Relaxed structures from a DFT study of the reaction Si-N + HF → Si-F + H-N of one molecule with one Si-N bond in silicon-rich hydrogenated amorphous silicon nitride (SiN:H) with 13% H (modelled as Si52N56H16)

They can include metastable forms, forms that only their symmetry keeps from distorting, and reference structures, such as a clean host or a free molecule. Many lattices were held, and may come from another functional. Learned potentials proposed many of the starting structures, and made any amorphous part.

A cell of the film after the reaction (1 F, 17 H, 56 N and 52 Si atoms), relaxed in r2SCAN+rVV10:
126
Lattice="11.4863 -0.1544 0.0192 -0.1547 11.3908 0.1011 0.0189 0.1016 11.1727" pbc="T T T"
Si 7.39 6.885 0.166
H 4.111 8.024 0.233
N 4.804 5.542 0.294
Si 5.046 3.789 0.473
Si 2.099 3.222 0.57
H 7.693 5.538 0.68
H 4.289 10.409 0.848
N 8.97 10.444 0.768
Si 0.856 10.022 0.894
N 1.512 1.623 0.95
N -0.06 6.661 1.034
Si 4.768 7.077 1.176
Si 9.435 8.872 1.248
N 6.395 7.572 1.421
N 7.901 1.472 1.476
Si 10.434 5.189 1.72
N 11.097 8.98 1.675
Si 8.002 11.207 1.98
N 4.774 3.394 2.128
N 2.046 3.923 2.106
N 6.563 10.276 2.225
Si 4.896 10.773 2.153
Si 0.373 7.73 2.325
N 1.773 10.635 2.273
H 7.512 3.799 2.438
Si 1.803 0.924 2.592
H 8.239 5.385 2.582
Si 4.844 1.7 2.748
N 8.678 8.41 2.711
Si 6.972 8.639 2.671
N 9.174 5.689 2.838
N 2.02 7.961 2.76
Si 7.772 2.42 2.888
Si 0.537 4.167 2.922
Si 3.521 4.422 2.877
Si 3.408 6.833 2.959
H 8.758 11.195 3.244
N 4.073 9.807 3.423
N 3.261 1.397 3.547
Si 2.326 9.558 3.486
N 6.331 1.834 3.666
Si 9.352 7.156 3.733
N 11.076 7.181 3.796
N 0.537 1.018 3.878
N 9.179 2.32 3.885
Si 10.948 2.287 4.048
N 6.439 8.388 4.268
N 1.178 4.942 4.363
N 4.061 7.24 4.499
Si 4.821 8.799 4.587
H 8.965 2.844 4.741
H 6.66 5.831 4.776
Si 0.453 6.397 4.924
Si 2.693 4.097 4.965
N 1.427 9.875 5.044
Si 0.903 0.051 5.32
Si 3.185 1.827 5.273
Si 6.371 2.067 5.344
N 8.704 7.326 5.338
Si 6.994 7.151 5.379
H 6.859 3.441 5.649
N 10.988 2.799 5.729
N 1.672 7.259 5.721
H 7.352 1.101 5.891
N 4.8 1.705 5.932
Si 3.36 6.771 6.001
N 10.725 5.847 6.101
N 4.623 9.31 6.188
N 2.152 0.844 6.292
N 3.239 5.055 6.265
N 10.986 -0.082 6.44
Si 1.16 8.713 6.383
H 4.951 10.243 6.432
Si 11.264 4.306 6.659
Si 9.832 7.236 6.665
N 10.929 8.573 6.849
Si 10.794 1.577 6.914
N 6.403 7.209 7.026
Si 1.932 5.073 7.417
Si 4.858 8.053 7.386
Si 4.994 1.406 7.631
H 7.571 11.334 7.747
H 10.41 4.158 7.84
H 8.394 4.362 7.774
Si 10.785 10.036 7.827
Si 2.036 1.282 8.011
N 9.505 1.871 8.034
N 1.943 8.701 8.01
H 4.973 11.362 8.023
N 0.537 2.119 8.074
N 6.474 2.187 8.156
N 7.568 4.773 8.205
N 9.004 7.225 8.215
N 3.57 2.066 8.303
Si 7.419 6.512 8.273
Si 7.923 1.211 8.359
Si 2.231 7.039 8.579
F 5.326 9.119 8.553
N 2.148 4.219 8.888
N 4.944 4.527 8.918
Si 6.456 3.715 8.973
N 3.947 7.179 9.103
Si 1.261 9.898 9.107
Si 3.598 3.474 9.247
N 9.591 9.932 9.172
Si 10.782 2.213 9.251
N 1.907 0.155 9.383
Si 9.637 8.154 9.591
H 4.015 7.99 9.736
Si 5.046 6.015 9.803
N 1.14 6.411 9.832
N 6.615 6.752 9.786
N 10.983 3.716 10.031
N 8.109 0.952 10.05
Si 1.055 4.666 10.133
H 9.009 5.255 10.236
N 10.812 0.919 10.371
Si 9.296 11.22 10.406
Si 0.203 7.578 10.635
N 6.505 3.316 10.742
N 1.199 9.063 10.676
Si 0.933 0.64 10.852
N 3.651 3.189 10.933
Si 9.587 4.133 11.011
Si 7.913 2.334 11.122
N 8.8 7.969 11.105

A cell of the film with the gas or its products, at a minimum along the reaction's path (1 F, 17 H, 56 N and 52 Si atoms), relaxed in r2SCAN+rVV10:
126
Lattice="10.9977 -0.0205 -0.093 -0.0211 11.4647 -0.0557 -0.0921 -0.0551 11.6884" pbc="T T T"
N 7.205 10.761 -0.044
Si 2.022 4.706 0.087
N 1.167 1.131 0.244
N 2.963 8.402 0.225
Si 5.153 3.745 0.293
Si 8.831 11.159 0.323
Si 5.816 11.397 0.786
N 8.84 1.372 0.885
Si 7.423 5.642 0.866
Si 8.803 8.154 0.904
Si 4.536 8.584 0.923
Si 7.766 2.766 0.958
N 8.652 4.288 1.03
H 4.423 2.715 1.072
Si 1.525 8.288 1.196
N 0.931 9.937 1.171
N 5.753 5.128 1.265
N 4.767 10.208 1.524
N 3.025 4.792 1.613
N 9.267 9.801 1.58
Si 1.083 1.559 1.916
N 8.01 6.945 1.94
N 0.753 3.308 2.058
Si 10.139 4.124 2.107
Si 4.44 5.77 2.175
N 4.311 7.517 2.304
Si 10.774 10.259 2.321
N 10.854 0.512 2.506
Si 9.406 1.348 2.536
N 6.879 2.609 2.499
H 7.975 9.771 2.55
Si 6.605 0.925 2.841
N 10.266 5.679 2.832
N 1.585 7.742 2.824
F 7.064 9.549 2.849
Si 2.185 3.927 2.903
Si 4.233 10.924 3.031
N 9.49 2.943 3.163
N 8.225 0.489 3.374
Si 8.668 6.24 3.391
Si 3.157 8.093 3.543
Si 2.695 1.13 3.557
Si 0.677 6.453 3.663
H -0.018 9.626 3.712
Si 7.903 3.284 3.757
N 7.537 4.953 3.876
N 1.78 5.182 3.945
N 4.594 5.422 3.851
N 3.046 2.797 4.011
N 3.519 9.679 3.988
N 5.488 0.34 4.052
H 6.631 8.194 4.504
Si 6.02 5.107 4.763
Si 3.168 5.663 4.801
N 8.956 7.157 4.854
Si 8.44 0.764 5.042
N 2.262 0.332 5.098
N 2.966 7.306 5.079
N 7.905 2.412 5.26
H 9.85 0.609 5.419
N 5.52 3.599 5.48
Si 3.066 10.335 5.533
Si 3.805 3.2 5.585
Si 10.526 6.574 5.554
Si 7.403 7.553 5.578
H 9.489 9.594 5.723
N 7.423 11.015 5.668
Si 5.825 0.069 5.758
H 10.203 5.172 5.957
H -0.063 10.642 6.008
N 6.462 6.192 6.056
H 0.657 2.158 6.156
N 3.243 4.732 6.174
Si 6.722 2.84 6.422
N 4.534 10.609 6.418
Si 1.799 1.282 6.49
Si 2.217 7.668 6.586
N 2.067 9.367 6.585
Si 8.409 10.03 6.597
N 6.063 1.376 6.9
N 3.24 2.166 6.88
N 0.571 7.164 6.951
N 7.608 8.553 6.96
Si 0.642 10.218 7.201
Si 3.915 5.315 7.637
N 7.072 3.966 7.703
Si 6.24 5.524 7.659
N 1.416 0.204 7.81
N 3.25 6.927 7.769
N 8.859 11.024 7.957
H 8.214 0.312 8.178
H 7.965 3.921 8.191
Si 4.574 10.496 8.195
N 10.671 9.292 8.286
Si 5.609 1.122 8.546
Si 0.007 7.616 8.548
Si 6.898 8.322 8.477
Si 3.659 2.451 8.577
N 5.231 8.907 8.641
H 9.774 6.802 8.685
N 3.482 4.135 8.845
N 6.81 6.649 8.921
Si 3.987 7.752 9.089
Si 2.482 11.406 9.09
Si 9.392 10.043 9.255
H 6.798 1.262 9.431
N 7.948 9.06 9.634
N 2.675 1.598 9.721
H 0.234 2.612 9.953
N 1.003 7.493 9.971
N 4.488 6.359 10.107
N 1.761 10.333 10.239
Si 2.304 8.66 10.307
H 6.739 2.854 10.448
Si 3.726 4.839 10.403
Si 6.13 6.594 10.614
H 9.224 7.031 10.652
Si 1.462 2.347 10.771
N 9.939 10.765 10.759
Si 7.206 9.055 11.219
N 6.509 2.903 11.434
Si 0.649 10.893 11.433
H 4.946 0.628 11.528
Si 0.431 6.741 11.481
N 9.743 7.13 11.53
N 5.745 8.175 11.45

A cell of the film after the reaction (1 F, 17 H, 56 N and 52 Si atoms), relaxed in r2SCAN+rVV10:
126
Lattice="10.9977 -0.0205 -0.093 -0.0211 11.4647 -0.0557 -0.0921 -0.0551 11.6884" pbc="T T T"
N 7.2 10.752 -0.062
Si 1.996 4.715 0.091
N 1.131 1.169 0.242
Si 8.796 11.313 0.246
Si 5.07 3.711 0.29
N 2.944 8.467 0.256
Si 5.821 11.374 0.788
N 8.815 1.472 0.867
Si 7.314 5.569 0.887
Si 8.885 7.82 0.906
Si 4.544 8.561 0.939
H 4.32 2.671 1.04
Si 7.705 2.795 0.975
N 8.583 4.289 1.048
N 0.845 9.963 1.148
Si 1.469 8.31 1.2
N 5.671 5.064 1.282
N 2.977 4.794 1.626
N 4.879 10.148 1.605
N 9.194 10.251 1.575
Si 1.079 1.625 1.912
N 7.88 6.834 1.951
F 10.068 8.061 2.03
N 0.706 3.353 2.053
Si 10.08 4.118 2.129
Si 4.389 5.749 2.191
N 4.299 7.497 2.311
H 8.449 10.264 2.274
Si 10.752 10.382 2.318
Si 9.385 1.363 2.528
N 6.82 2.624 2.518
N 10.89 0.629 2.578
Si 6.566 0.952 2.848
N 1.579 7.752 2.823
Si 2.132 3.95 2.919
N 10.207 5.636 2.887
Si 4.231 10.918 3.045
N 9.433 2.943 3.181
N 8.181 0.51 3.381
Si 8.611 6.202 3.414
Si 2.692 1.158 3.546
Si 3.136 8.09 3.542
H 10.909 9.726 3.618
Si 0.622 6.478 3.654
Si 7.855 3.28 3.78
N 7.485 4.937 3.929
N 4.545 5.415 3.868
N 3.01 2.822 4.029
N 1.729 5.207 3.96
N 3.505 9.679 3.993
N 5.477 0.328 4.065
H 6.639 8.291 4.516
Si 5.968 5.114 4.786
Si 3.119 5.677 4.813
N 8.9 7.151 4.865
N 2.266 0.347 5.09
Si 8.409 0.775 5.052
N 2.948 7.322 5.089
N 7.864 2.412 5.281
H 9.82 0.618 5.422
N 5.476 3.611 5.513
Si 3.052 10.344 5.535
Si 3.764 3.224 5.604
Si 10.49 6.595 5.555
Si 7.37 7.579 5.597
H 9.466 9.594 5.746
N 7.401 11.009 5.667
Si 5.807 0.075 5.781
H 10.911 10.639 5.915
H 10.184 5.194 5.969
H 0.638 2.161 6.136
N 6.394 6.236 6.057
N 3.198 4.754 6.191
Si 6.688 2.852 6.441
N 4.517 10.612 6.434
Si 1.782 1.293 6.481
Si 2.197 7.689 6.59
N 2.048 9.387 6.587
Si 8.381 10.034 6.614
N 6.046 1.379 6.92
N 3.213 2.182 6.891
N 0.55 7.188 6.947
N 7.58 8.562 6.992
Si 0.624 10.235 7.199
Si 3.881 5.341 7.646
N 7.045 3.996 7.702
Si 6.204 5.552 7.665
N 1.396 0.222 7.806
N 3.229 6.957 7.785
N 8.811 11.024 7.974
H 8.17 0.315 8.198
H 7.938 3.958 8.19
Si 4.555 10.506 8.215
N 10.659 9.314 8.289
Si -0.004 7.637 8.546
Si 6.895 8.334 8.527
Si 5.579 1.136 8.563
Si 3.632 2.475 8.584
H 9.765 6.818 8.668
N 5.226 8.928 8.682
N 3.454 4.158 8.85
N 6.788 6.654 8.941
Si 2.478 -0.037 9.147
Si 3.969 7.775 9.109
Si 9.38 10.052 9.262
H 6.771 1.277 9.444
N 2.648 1.62 9.725
N 7.986 9.027 9.688
H 0.209 2.642 9.938
N 0.995 7.519 9.969
N 4.459 6.385 10.138
N 1.733 10.363 10.242
Si 2.289 8.695 10.325
Si 3.696 4.856 10.412
H 6.682 2.836 10.47
Si 6.109 6.588 10.633
H 9.232 6.687 10.57
N 9.915 10.84 10.729
Si 1.431 2.376 10.765
Si 7.305 9.014 11.31
N 9.729 6.847 11.447
Si 0.615 10.935 11.423
H 4.884 0.558 11.549
N 6.439 2.879 11.453
Si 0.459 6.697 11.454
N 5.799 8.16 11.501

A cell of the film with the gas or its products, at a minimum along the reaction's path (1 F, 17 H, 56 N and 52 Si atoms), relaxed in r2SCAN+rVV10:
126
Lattice="11.4863 -0.1544 0.0192 -0.1547 11.3908 0.1011 0.0189 0.1016 11.1727" pbc="T T T"
H 4.143 8.003 0.079
N 4.755 5.534 0.233
Si 7.388 6.842 0.178
H 6.31 9.848 0.153
Si 5.03 3.785 0.448
Si 2.101 3.181 0.562
H 7.686 5.499 0.705
N 8.948 10.415 0.785
Si 0.842 9.993 0.909
N 1.513 1.586 0.955
N -0.062 6.634 1.038
H 4.173 10.338 0.971
Si 4.727 7.085 1.085
Si 9.415 8.84 1.262
N 6.367 7.521 1.429
N 7.889 1.444 1.489
Si 10.417 5.169 1.716
N 11.074 8.961 1.694
Si 7.97 11.177 1.986
N 4.759 3.391 2.113
N 2.024 3.893 2.094
N 6.511 10.22 2.149
Si 4.835 10.752 2.23
Si 0.354 7.709 2.327
N 1.762 10.604 2.296
H 7.509 3.773 2.443
Si 1.79 0.894 2.599
H 8.221 5.363 2.573
Si 4.825 1.7 2.746
N 8.639 8.382 2.721
Si 6.929 8.591 2.683
N 9.155 5.664 2.838
N 1.999 7.953 2.759
Si 7.76 2.396 2.899
Si 0.507 4.123 2.9
Si 3.495 4.414 2.862
Si 3.392 6.835 2.891
H 8.666 11.14 3.282
N 3.249 1.374 3.543
Si 2.298 9.533 3.523
N 4.048 9.819 3.556
N 6.31 1.818 3.669
Si 9.329 7.129 3.734
N 11.05 7.151 3.79
N 0.524 0.981 3.889
N 9.16 2.273 3.9
Si 10.931 2.248 4.056
N 1.134 4.893 4.347
N 6.414 8.403 4.311
N 4.035 7.212 4.448
Si 4.792 8.764 4.69
H 8.942 2.761 4.776
H 6.638 5.837 4.753
Si 2.64 4.024 4.934
Si 0.406 6.344 4.908
N 1.404 9.833 5.069
Si 3.172 1.775 5.276
N 8.692 7.31 5.345
Si 6.353 2.025 5.352
Si 6.992 7.134 5.393
Si 0.728 11.403 5.436
N 10.975 2.761 5.737
H 6.838 3.397 5.671
N 1.63 7.208 5.693
H 7.338 1.055 5.885
N 4.785 1.646 5.938
Si 3.282 6.654 5.88
N 10.686 5.802 6.09
N 3.178 4.973 6.234
N 2.137 0.802 6.299
Si 1.139 8.659 6.397
N 4.641 9.124 6.383
N 10.814 11.272 6.555
Si 11.242 4.272 6.67
Si 9.822 7.199 6.67
H 5.069 9.995 6.699
Si 10.784 1.542 6.927
N 10.912 8.534 6.856
N 6.405 7.108 7.054
Si 4.736 7.639 7.313
Si 1.905 5.066 7.429
Si 4.985 1.357 7.64
H 10.38 4.124 7.843
H 8.406 4.271 7.778
Si 10.78 9.997 7.842
H 7.579 11.292 7.768
Si 2.027 1.247 8.019
N 9.497 1.842 8.047
N 1.923 8.659 8.005
H 4.963 11.307 8.038
N 0.529 2.086 8.082
N 6.463 2.133 8.167
N 7.594 4.695 8.221
N 9.008 7.179 8.222
N 3.565 2.021 8.307
Si 7.451 6.427 8.299
Si 7.919 1.174 8.378
Si 2.328 7.033 8.598
N 2.146 4.177 8.874
N 4.953 4.485 8.915
N 4.078 7.193 8.903
Si 6.45 3.667 8.984
Si 1.262 9.858 9.11
Si 3.603 3.445 9.234
N 9.594 9.89 9.195
Si 10.779 2.191 9.263
N 1.896 0.12 9.389
Si 9.643 8.107 9.606
Si 5.036 6.044 9.746
N 6.649 6.695 9.792
N 1.255 6.394 9.885
N 10.99 3.706 10.032
N 8.115 0.934 10.068
Si 1.084 4.637 10.137
H 8.997 5.229 10.239
N 10.807 0.894 10.384
F 6.244 9.814 10.391
Si 9.29 11.19 10.42
Si 0.238 7.535 10.634
N 1.179 9.044 10.687
N 6.505 3.291 10.752
Si 0.929 0.605 10.858
N 3.649 3.149 10.922
Si 9.587 4.114 11.011
Si 7.913 2.314 11.135
N 8.808 7.923 11.125

A cell of the film with the gas or its products, at a minimum along the reaction's path (1 F, 17 H, 56 N and 52 Si atoms), relaxed in r2SCAN+rVV10:
126
Lattice="11.4863 -0.1544 0.0192 -0.1547 11.3908 0.1011 0.0189 0.1016 11.1727" pbc="T T T"
N 4.758 5.536 0.234
Si 7.375 6.855 0.182
Si 5.025 3.786 0.448
Si 2.097 3.175 0.561
H 7.669 5.508 0.703
N 8.935 10.398 0.773
Si 0.836 9.985 0.908
N 1.503 1.582 0.951
N -0.071 6.622 1.035
H 4.223 10.294 0.973
Si 4.726 7.099 1.083
Si 9.408 8.828 1.259
N 6.361 7.545 1.429
N 7.886 1.423 1.477
Si 10.408 5.158 1.717
N 11.068 8.951 1.688
Si 7.983 11.16 2.002
N 4.752 3.388 2.109
N 2.019 3.886 2.092
Si 4.868 10.73 2.228
Si 0.348 7.7 2.324
N 6.539 10.246 2.284
N 1.758 10.597 2.29
H 7.516 3.761 2.398
Si 1.787 0.887 2.595
H 8.212 5.354 2.571
Si 4.823 1.689 2.734
N 8.639 8.371 2.722
Si 6.929 8.599 2.699
N 9.147 5.652 2.838
N 1.992 7.947 2.754
Si 7.757 2.39 2.879
Si 0.502 4.113 2.898
Si 3.492 4.411 2.857
Si 3.388 6.831 2.884
H 8.762 11.156 3.25
N 3.244 1.369 3.535
Si 2.301 9.527 3.516
N 4.047 9.808 3.557
N 6.308 1.834 3.658
Si 9.322 7.118 3.733
N 11.043 7.14 3.787
N 0.52 0.975 3.887
N 9.156 2.28 3.886
Si 10.926 2.24 4.052
N 1.127 4.885 4.345
N 6.407 8.365 4.32
N 4.025 7.201 4.444
H 8.939 2.792 4.748
Si 4.789 8.75 4.689
H 6.638 5.799 4.771
Si 2.633 4.021 4.928
Si 0.401 6.337 4.905
N 1.399 9.827 5.064
Si 3.164 1.776 5.264
Si 6.346 2.048 5.337
N 8.686 7.292 5.344
Si 6.985 7.106 5.395
Si 0.725 11.397 5.433
N 10.964 2.753 5.735
H 6.827 3.419 5.665
N 1.624 7.201 5.691
H 7.332 1.082 5.877
N 4.779 1.667 5.924
Si 3.277 6.644 5.877
N 10.683 5.794 6.09
N 3.171 4.964 6.233
N 2.135 0.8 6.295
Si 1.135 8.652 6.391
N 4.632 9.114 6.383
N 10.81 11.268 6.554
Si 11.238 4.265 6.666
Si 9.817 7.189 6.666
H 5.059 9.985 6.698
N 10.907 8.526 6.849
Si 10.781 1.536 6.926
N 6.398 7.096 7.056
Si 4.731 7.631 7.31
Si 1.899 5.059 7.426
Si 4.978 1.358 7.62
H 7.586 11.297 7.727
H 10.376 4.117 7.841
H 8.417 4.279 7.804
Si 10.778 9.986 7.834
Si 2.025 1.242 8.015
N 1.916 8.652 8.002
H 4.959 11.308 7.997
N 9.495 1.842 8.055
N 0.526 2.082 8.08
N 6.46 2.129 8.161
N 7.589 4.694 8.226
N 9.005 7.17 8.221
Si 7.92 1.176 8.342
N 3.564 2.015 8.305
Si 7.443 6.427 8.302
Si 2.322 7.027 8.594
N 2.142 4.17 8.872
N 4.951 4.483 8.917
N 4.07 7.186 8.899
Si 6.446 3.663 8.982
Si 1.258 9.851 9.107
Si 3.6 3.44 9.233
N 9.593 9.877 9.188
Si 10.781 2.192 9.262
N 1.883 0.117 9.386
Si 9.643 8.091 9.604
Si 5.031 6.045 9.747
N 6.64 6.711 9.792
N 1.255 6.389 9.885
N 8.068 0.873 10.048
N 10.989 3.704 10.031
Si 1.085 4.635 10.138
H 8.973 5.204 10.236
F 6.076 10.32 10.2
H 6.669 11.08 10.279
N 10.79 0.893 10.382
Si 9.301 11.164 10.415
Si 0.236 7.528 10.634
N 6.5 3.276 10.749
N 1.174 9.039 10.684
Si 0.918 0.6 10.857
N 3.646 3.147 10.92
Si 9.582 4.099 11.005
Si 7.903 2.296 11.13
N 8.807 7.913 11.12
H 4.157 8.102 11.238

A cell of the film after the reaction (1 F, 17 H, 56 N and 52 Si atoms), relaxed in r2SCAN+rVV10:
126
Lattice="11.4863 -0.1544 0.0192 -0.1547 11.3908 0.1011 0.0189 0.1016 11.1727" pbc="T T T"
H 3.889 7.958 0.088
N 4.757 5.554 0.222
Si 5.037 3.797 0.448
Si 2.092 3.184 0.56
H 7.386 6.146 0.807
H 5.801 8.921 0.85
N 8.943 10.416 0.786
Si 0.844 9.999 0.917
N 1.509 1.59 0.954
N -0.022 6.641 1.026
H 4.374 10.351 1.009
Si 4.576 7.076 1.056
Si 9.437 8.842 1.243
N 6.112 8.039 1.286
N 7.929 1.484 1.513
Si 10.434 5.18 1.689
N 11.084 8.974 1.726
Si 8.07 11.237 2.03
N 4.752 3.422 2.113
N 2.013 3.898 2.088
H 8.225 5.578 2.293
Si 0.364 7.712 2.327
N 1.796 10.613 2.287
Si 4.914 10.826 2.315
H 7.529 3.83 2.418
N 6.604 10.386 2.417
Si 1.797 0.902 2.596
N 8.613 8.352 2.687
Si 4.831 1.753 2.774
N 9.133 5.673 2.753
N 2.005 7.961 2.779
Si 6.956 8.739 2.78
Si 7.766 2.465 2.903
Si 0.499 4.131 2.899
Si 3.476 4.41 2.87
Si 3.365 6.811 2.928
H 8.901 11.195 3.244
N 3.25 1.393 3.549
Si 2.32 9.546 3.524
N 4.075 9.83 3.578
N 6.311 1.913 3.688
Si 9.326 7.098 3.699
N 11.047 7.124 3.777
N 0.527 0.987 3.881
N 9.155 2.31 3.918
Si 10.927 2.257 4.054
N 1.141 4.891 4.346
N 6.412 8.363 4.334
N 4.041 7.206 4.461
H 6.66 5.791 4.691
Si 4.794 8.756 4.712
H 8.944 2.781 4.804
Si 2.635 4.016 4.942
Si 0.412 6.341 4.906
N 1.414 9.839 5.065
Si 3.172 1.776 5.287
N 8.7 7.275 5.313
Si 6.359 2.038 5.375
Si 7.003 7.074 5.364
Si 0.729 11.408 5.427
N 10.985 2.76 5.737
H 6.851 3.393 5.745
N 1.634 7.21 5.691
H 7.333 1.039 5.878
N 4.786 1.642 5.945
Si 3.282 6.647 5.895
N 10.696 5.797 6.086
N 3.182 4.965 6.236
N 2.133 0.802 6.302
Si 1.145 8.662 6.395
N 4.663 9.103 6.407
N 10.812 11.279 6.536
Si 9.829 7.197 6.649
Si 11.244 4.269 6.672
H 5.095 9.97 6.726
N 10.914 8.539 6.834
Si 10.778 1.542 6.925
N 6.42 7.041 7.009
Si 4.769 7.606 7.313
Si 1.91 5.054 7.43
Si 4.977 1.34 7.646
H 8.301 4.145 7.587
H 10.371 4.118 7.831
Si 10.788 10.007 7.817
H 7.576 11.274 7.775
Si 2.013 1.24 8.022
N 9.486 1.833 8.043
N 1.927 8.651 8.009
H 4.951 11.288 8.038
N 0.517 2.083 8.086
N 6.454 2.107 8.179
N 7.627 4.622 8.178
Si 7.485 6.352 8.243
N 9.019 7.168 8.198
N 3.557 1.997 8.318
Si 7.913 1.157 8.384
Si 2.35 7.025 8.591
N 2.142 4.16 8.871
N 4.947 4.443 8.905
N 4.103 7.174 8.903
Si 6.46 3.648 8.988
Si 1.259 9.856 9.105
Si 3.596 3.422 9.238
N 9.619 9.909 9.166
Si 10.761 2.204 9.261
N 1.879 0.119 9.394
Si 9.701 8.114 9.566
Si 5.059 5.995 9.711
N 6.672 6.534 9.708
N 1.29 6.388 9.883
N 10.96 3.743 9.999
N 8.101 0.922 10.076
Si 1.074 4.635 10.127
F 6.781 8.917 10.268
N 10.793 0.912 10.392
H 8.859 5.245 10.364
Si 9.286 11.184 10.415
Si 0.269 7.532 10.621
N 1.181 9.054 10.691
N 6.509 3.292 10.762
Si 0.912 0.61 10.861
N 3.648 3.161 10.931
Si 9.57 4.123 11.012
Si 7.925 2.316 11.142
Si 7.258 7.467 11.081
N 8.937 7.932 11.102

A cell of the film with the gas or its products, at a minimum along the reaction's path (1 F, 17 H, 56 N and 52 Si atoms), relaxed in r2SCAN+rVV10:
126
Lattice="11.2671 -0.0066 -0.0688 -0.0067 11.2445 -0.048 -0.0685 -0.0476 11.0235" pbc="T T T"
H 11.25 4.302 0.196
Si 9.147 6.747 0.162
H 5.175 8.59 0.213
Si 2.033 0.155 0.569
H 0.58 0.403 0.581
H 9.622 1.298 0.571
N 2.818 1.659 0.602
N 4.828 5.921 0.611
Si 2.309 7.43 0.621
N 7.701 6.007 0.748
F 7.43 9.293 0.703
Si 3.477 4.797 0.754
Si 0.151 8.447 0.797
Si 8.198 1.229 0.927
H 7.574 10.109 1.219
H 10.208 10.827 1.173
N 7.527 2.729 1.398
N 2.225 5.837 1.377
N 5.084 0.782 1.504
N 10.046 7.578 1.471
N 3.528 8.2 1.751
N 4.081 3.615 1.93
Si 3.799 1.898 2.011
Si 4.726 6.996 1.976
N 2.326 10.577 2.015
H 0.036 3.887 2.143
N 7.755 0.15 2.223
N 10.427 10.828 2.173
Si 7.263 5.997 2.414
Si 0.679 9.993 2.351
N 6.275 7.411 2.455
Si 6.088 0.295 2.768
Si 3.564 9.576 2.825
Si 7.309 3.001 3.123
N 6.528 4.563 3.076
Si 2.432 5.941 3.097
Si 9.015 10.709 3.111
Si 9.418 7.706 3.201
N 5.394 10.001 3.155
Si 4.832 4.466 3.301
N 4.141 6.027 3.299
N 8.614 6.19 3.369
N 8.342 9.109 3.378
Si 6.596 8.719 3.494
Si 0.402 3.878 3.567
H 0.674 9.289 3.616
N 3.324 1.507 3.719
N 6.156 1.764 3.756
N 1.994 4.446 3.796
H 1.147 -0.017 3.986
N 1.633 7.114 4.042
N 8.782 3.191 4.126
N 0.234 2.31 4.244
Si 1.669 1.273 4.413
N 10.791 5.042 4.394
Si 9.081 4.929 4.471
N 9.347 0.37 4.578
N 10.367 7.727 4.673
Si 4.756 2.028 4.757
N 4.484 3.735 4.825
Si 2.323 8.55 4.826
Si 9.928 1.965 4.933
Si 0.272 6.503 4.951
H 5.673 7.284 5.033
N 6.323 8.069 5.026
Si 2.862 4.256 5.295
H 8.491 5.244 5.79
N 1.052 9.457 5.768
Si 8.993 10.555 5.861
Si 10.586 8.876 5.967
N 1.804 1.096 6.117
N 3.331 7.823 6.112
N 7.223 10.489 6.053
H 7.636 1.757 6.253
N 5.084 1.352 6.351
Si 6.395 9.002 6.443
Si 2.642 6.27 6.591
N 0.881 6.481 6.552
H 10.373 4.521 6.722
Si 6.701 0.761 6.823
N 10.221 1.956 6.794
Si 2.131 2.688 6.78
Si 1.651 10.758 6.764
H 8.006 7.426 6.968
Si 4.144 8.903 7.211
Si 4.211 2.285 7.549
N 7.381 8.056 7.474
N 3.189 10.341 7.454
Si 10.178 0.29 7.552
Si 10.688 3.43 7.64
N 10.326 8.221 7.638
H 7.452 3.475 7.914
N 1.158 3.431 8.024
N 0.464 10.882 8.036
H 5.065 3.374 8.076
Si 0.359 7.112 8.079
N 2.917 5.901 8.283
H 5.777 5.905 8.601
N 1.536 8.216 8.668
N 4.26 8.247 8.811
N 9.134 10.736 8.774
N 3.375 1.482 8.878
Si 7.836 0.637 9.029
Si 1.84 4.728 8.997
Si 3.456 11.03 9.008
Si 8.205 2.97 9.106
N 9.785 3.718 9.108
Si 7.137 7.726 9.111
Si 9.62 9.032 9.114
N 0.413 5.759 9.265
N 6.488 6.133 9.297
Si 2.894 7.367 9.316
Si 0.953 9.714 9.282
N 4.956 10.703 9.771
N 8.665 7.816 9.886
Si 5.396 9.006 9.885
N 2.244 10.474 10.106
Si 10.435 4.984 10.166
Si 3.499 2.441 10.29
N 2.851 4.038 10.287
N 10.923 9.242 10.252
N 5.231 2.335 10.472
N 7.233 0.494 10.66
Si 6.253 5.468 10.844
Si 5.55 0.678 10.877
Si 6.654 3.263 10.913
